Relaxed structures: Fm-3m NiSi2(111) on R-3m B(10-11)

7 cells of NiSi2(111) on 4 of B(10-11), with [12-3] along [1-210]; the film is strained by +1.1% and −2.6% in the plane and +0.8% along its normal. The learned potential PET-MAD placed the film on the substrate, for up to three pairs of terminations. DFT then relaxed up to 6 Å on each side of the interface, with the rest of the substrate held and the rest of the film rigid, and the same atoms of each slab alone.

The interface (192 B, 28 Ni and 56 Si atoms), relaxed in r2SCAN+rVV10:
276
Lattice="9.792 0 0 -4.896 8.805 0 0 0 40.32" pbc="T T F"
B 2.449 1.077 6.587
B 7.345 1.077 6.587
B 2.45 2.673 6.636
B 7.346 2.673 6.636
B 0.001 5.48 6.587
B 4.897 5.48 6.587
B 0.002 7.075 6.636
B 4.898 7.075 6.636
B -0.899 1.881 7.025
B 0.896 1.88 7.023
B 3.997 1.881 7.025
B 5.792 1.88 7.023
B -3.347 6.283 7.025
B -1.552 6.282 7.023
B 1.549 6.283 7.025
B 3.344 6.282 7.023
B 1.558 0.407 7.883
B 3.336 0.406 7.884
B 6.454 0.407 7.883
B 8.232 0.406 7.884
B 1.574 3.313 7.949
B 6.47 3.313 7.949
B -0.89 4.809 7.883
B 0.888 4.809 7.884
B 4.006 4.809 7.883
B 5.784 4.809 7.884
B -0.874 7.715 7.949
B 4.022 7.715 7.949
B -1.572 3.313 7.95
B 3.324 3.313 7.95
B -4.02 7.715 7.95
B 0.876 7.715 7.95
B -1.005 1.838 8.815
B 1.007 1.838 8.815
B 3.891 1.838 8.815
B 5.903 1.838 8.815
B -3.453 6.241 8.815
B -1.441 6.24 8.815
B 1.443 6.241 8.815
B 3.455 6.24 8.815
B 2.448 0.91 9.299
B 7.344 0.91 9.299
B 0 5.313 9.299
B 4.896 5.313 9.299
B 2.448 2.693 9.386
B 7.344 2.693 9.386
B 0 7.095 9.386
B 4.896 7.095 9.386
B 0.001 2.365 10.422
B 4.897 2.365 10.422
B -2.447 6.767 10.422
B 2.449 6.767 10.422
B 0 4.169 10.515
B 4.896 4.169 10.515
B -2.448 8.572 10.515
B 2.448 8.572 10.515
B -1.443 3.222 10.998
B 1.443 3.222 10.998
B 3.453 3.222 10.998
B 6.339 3.222 10.998
B -3.891 7.624 10.998
B -1.005 7.624 10.998
B 1.005 7.624 10.998
B 3.891 7.624 10.998
B -0.871 1.752 11.845
B 0.871 1.752 11.845
B 4.025 1.752 11.845
B 5.767 1.752 11.845
B -3.319 6.155 11.845
B -1.577 6.155 11.845
B 1.577 6.155 11.845
B 3.319 6.155 11.845
B 1.577 0.247 11.925
B 3.319 0.247 11.925
B 6.473 0.247 11.925
B 8.215 0.247 11.925
B -0.871 4.649 11.925
B 0.871 4.649 11.925
B 4.025 4.649 11.925
B 5.767 4.649 11.925
B -1.443 3.18 12.772
B 1.443 3.18 12.772
B 3.453 3.18 12.772
B 6.339 3.18 12.772
B -3.891 7.582 12.772
B -1.005 7.582 12.772
B 1.005 7.582 12.772
B 3.891 7.582 12.772
B 0 2.237 13.274
B 4.896 2.237 13.274
B -2.448 6.639 13.274
B 2.448 6.639 13.274
B 0 4.024 13.365
B 4.896 4.024 13.365
B -2.448 8.427 13.365
B 2.448 8.427 13.365
B 2.448 3.739 14.42
B 7.344 3.739 14.42
B 0 8.141 14.42
B 4.896 8.141 14.42
B 0 1.123 14.512
B 4.896 1.123 14.512
B -2.448 5.526 14.512
B 2.448 5.526 14.512
B 1.443 0.18 15.014
B 3.453 0.18 15.014
B 6.339 0.18 15.014
B 8.349 0.18 15.014
B -1.005 4.583 15.014
B 1.005 4.583 15.014
B 3.891 4.583 15.014
B 5.901 4.583 15.014
B -0.871 1.608 15.941
B 0.871 1.608 15.941
B 4.025 1.608 15.941
B 5.767 1.608 15.941
B -1.577 3.114 15.861
B 1.577 3.114 15.861
B 3.319 3.114 15.861
B 6.473 3.114 15.861
B -3.319 6.01 15.941
B -1.577 6.01 15.941
B 1.577 6.01 15.941
B 3.319 6.01 15.941
B -4.025 7.516 15.861
B -0.871 7.516 15.861
B 0.871 7.516 15.861
B 4.025 7.516 15.861
B 1.443 0.139 16.787
B 3.453 0.139 16.787
B 6.339 0.139 16.787
B 8.349 0.139 16.787
B -1.005 4.541 16.787
B 1.005 4.541 16.787
B 3.891 4.541 16.787
B 5.901 4.541 16.787
B 2.428 3.594 17.288
B 7.359 3.603 17.273
B 0.004 7.997 17.293
B 4.899 8.017 17.287
B -0.006 0.979 17.378
B 4.896 0.988 17.387
B -2.447 5.388 17.386
B 2.448 5.387 17.376
B 4.891 5.137 18.374
B 2.376 0.673 18.466
B 7.404 0.688 18.457
B 2.383 2.466 18.524
B 7.396 2.476 18.482
B 0.011 5.088 18.467
B 4.896 6.932 18.537
B 0.011 6.89 18.553
B 3.84 1.506 18.939
B 5.951 1.534 18.93
B 3.444 5.965 18.948
B -1.43 5.936 19.04
B 1.433 5.941 19.042
B 6.315 5.956 19.006
B 0.982 1.541 19.133
B 8.822 1.547 19.08
B 3.36 2.947 19.849
B 6.44 2.994 19.819
B 4.014 4.472 19.758
B 5.733 4.485 19.794
B 3.327 0.066 19.852
B 6.46 0.111 19.892
B -1.591 3.001 19.922
B -0.868 4.484 19.906
B 0.869 4.473 19.941
B 1.587 0.073 20.008
B 8.195 0.099 19.995
B 1.623 2.98 20.031
B -4.036 7.358 20.027
B -0.885 7.365 19.959
B 0.862 7.389 20.007
B 3.995 7.373 19.978
B 4.052 1.496 20.685
B 5.777 1.58 20.678
B 3.337 5.868 20.686
B 6.382 5.835 20.782
B -1.557 5.9 20.816
B 1.537 5.909 20.81
B 1.116 1.544 20.926
B 8.709 1.591 20.863
B 4.802 4.912 21.226
B 7.205 0.772 21.339
B 7.214 2.556 21.297
B 4.816 6.649 21.347
B 2.632 0.609 21.371
B 2.714 2.396 21.416
B -0.055 5.014 21.373
B -0.028 6.819 21.468
Si 3.979 3.579 22.608
Si 0.115 1.753 22.904
Si 7.178 3.982 22.869
Si -1.899 8.072 22.906
Si 1.083 5.534 23.016
Si 6.598 0.405 23.179
Si 4.486 6.869 23.27
Ni -0.393 3.882 23.626
Ni 0.207 7.544 23.647
Ni 2.27 1.382 23.727
Ni -3.136 6.298 23.892
Ni 8.711 0.126 24.046
Ni 5.742 2.525 23.953
Ni 3.051 5.18 24.033
Si 4.397 0.833 24.468
Si 7.945 2.219 24.532
Si -3.832 8.414 24.536
Si 1.705 3.438 24.556
Si 5.208 4.668 24.567
Si -1.062 5.867 24.561
Si 2.358 7.246 24.587
Si 2.362 1.366 26.018
Si -0.394 3.842 25.991
Si 0.24 7.606 26.015
Si -3.188 6.324 26.129
Si 8.681 0.084 26.241
Si 5.839 2.558 26.167
Si 3.053 5.092 26.226
Ni 4.449 0.854 26.891
Ni 7.997 2.196 26.911
Ni -1.063 5.902 26.919
Ni 2.347 7.223 26.945
Ni -3.864 8.432 26.909
Ni 1.664 3.39 26.952
Ni 5.198 4.669 26.955
Si 6.585 0.496 27.688
Si 0.321 1.709 27.71
Si 3.803 2.955 27.686
Si 7.324 4.245 27.701
Si 1.023 5.485 27.721
Si 4.507 6.761 27.678
Si -1.766 7.978 27.707
Si 4.514 0.878 29.25
Si 8.011 2.136 29.25
Si 1.717 3.394 29.25
Si 5.214 4.652 29.25
Si -1.081 5.91 29.25
Si 2.416 7.168 29.25
Si -3.879 8.425 29.25
Ni 6.631 0.446 30.017
Ni 0.336 1.703 30.017
Ni 3.833 2.961 30.017
Ni 7.33 4.219 30.017
Ni 1.035 5.477 30.017
Ni 4.532 6.735 30.017
Ni -1.762 7.993 30.017
Si 8.747 0.013 30.828
Si 2.452 1.27 30.828
Si 5.949 2.528 30.828
Si -0.345 3.786 30.828
Si 3.152 5.044 30.828
Si -3.143 6.302 30.828
Si 0.354 7.56 30.828
Si 6.622 0.457 32.382
Si 0.327 1.715 32.382
Si 3.824 2.973 32.382
Si 7.321 4.231 32.382
Si 1.026 5.488 32.382
Si 4.523 6.746 32.382
Si -1.771 8.004 32.382
Ni 8.74 0.023 33.118
Ni 2.446 1.281 33.118
Ni 5.943 2.539 33.118
Ni -0.352 3.797 33.118
Ni 3.145 5.055 33.118
Ni -3.15 6.313 33.118
Ni 0.347 7.57 33.118
Si 4.562 0.848 33.891
Si 8.059 2.105 33.891
Si 1.764 3.363 33.891
Si 5.262 4.621 33.891
Si -1.033 5.879 33.891
Si 2.464 7.137 33.891
Si -3.831 8.395 33.891

The strained slab of Fm-3m NiSi2(111) alone (28 Ni and 56 Si atoms), relaxed in r2SCAN+rVV10:
84
Lattice="9.792 0 0 -4.896 8.805 0 0 0 24" pbc="T T F"
Si 6.517 0.509 6.643
Si 0.223 1.767 6.643
Si 3.72 3.025 6.643
Si 7.217 4.283 6.643
Si 0.922 5.541 6.643
Si 4.419 6.799 6.643
Si -1.876 8.057 6.643
Ni 8.633 0.08 7.359
Ni 2.338 1.338 7.359
Ni 5.835 2.596 7.359
Ni -0.459 3.854 7.359
Ni 3.038 5.111 7.359
Ni -3.257 6.369 7.359
Ni 0.24 7.627 7.359
Si 4.456 0.907 8.08
Si 7.953 2.165 8.08
Si 1.658 3.422 8.08
Si 5.155 4.68 8.08
Si -1.14 5.938 8.08
Si 2.357 7.196 8.08
Si -3.937 8.454 8.08
Si 8.636 0.084 9.643
Si 2.341 1.342 9.643
Si 5.838 2.599 9.643
Si -0.456 3.857 9.643
Si 3.041 5.115 9.643
Si -3.254 6.373 9.643
Si 0.243 7.631 9.643
Ni 4.46 0.916 10.437
Ni 7.957 2.174 10.437
Ni 1.662 3.432 10.437
Ni 5.159 4.69 10.437
Ni -1.136 5.948 10.437
Ni 2.361 7.206 10.437
Ni -3.933 8.464 10.437
Si 6.581 0.485 11.227
Si 0.286 1.743 11.227
Si 3.783 3.001 11.227
Si 7.28 4.258 11.227
Si 0.985 5.516 11.227
Si 4.483 6.774 11.227
Si -1.812 8.032 11.227
Si 4.475 0.916 12.769
Si 7.972 2.174 12.769
Si 1.677 3.431 12.769
Si 5.174 4.689 12.769
Si -1.121 5.947 12.769
Si 2.376 7.205 12.769
Si -3.918 8.463 12.769
Ni 6.591 0.483 13.537
Ni 0.296 1.741 13.537
Ni 3.793 2.999 13.537
Ni 7.29 4.257 13.537
Ni 0.996 5.515 13.537
Ni 4.493 6.772 13.537
Ni -1.802 8.03 13.537
Si 8.707 0.05 14.348
Si 2.412 1.308 14.348
Si 5.91 2.566 14.348
Si -0.385 3.824 14.348
Si 3.112 5.082 14.348
Si -3.183 6.34 14.348
Si 0.314 7.597 14.348
Si 6.582 0.494 15.901
Si 0.287 1.752 15.901
Si 3.784 3.01 15.901
Si 7.281 4.268 15.901
Si 0.986 5.526 15.901
Si 4.483 6.784 15.901
Si -1.811 8.042 15.901
Ni 8.7 0.061 16.638
Ni 2.406 1.319 16.638
Ni 5.903 2.577 16.638
Ni -0.392 3.834 16.638
Ni 3.105 5.092 16.638
Ni -3.19 6.35 16.638
Ni 0.307 7.608 16.638
Si 4.522 0.885 17.41
Si 8.02 2.143 17.41
Si 1.725 3.401 17.41
Si 5.222 4.659 17.41
Si -1.073 5.916 17.41
Si 2.424 7.174 17.41
Si -3.871 8.432 17.41
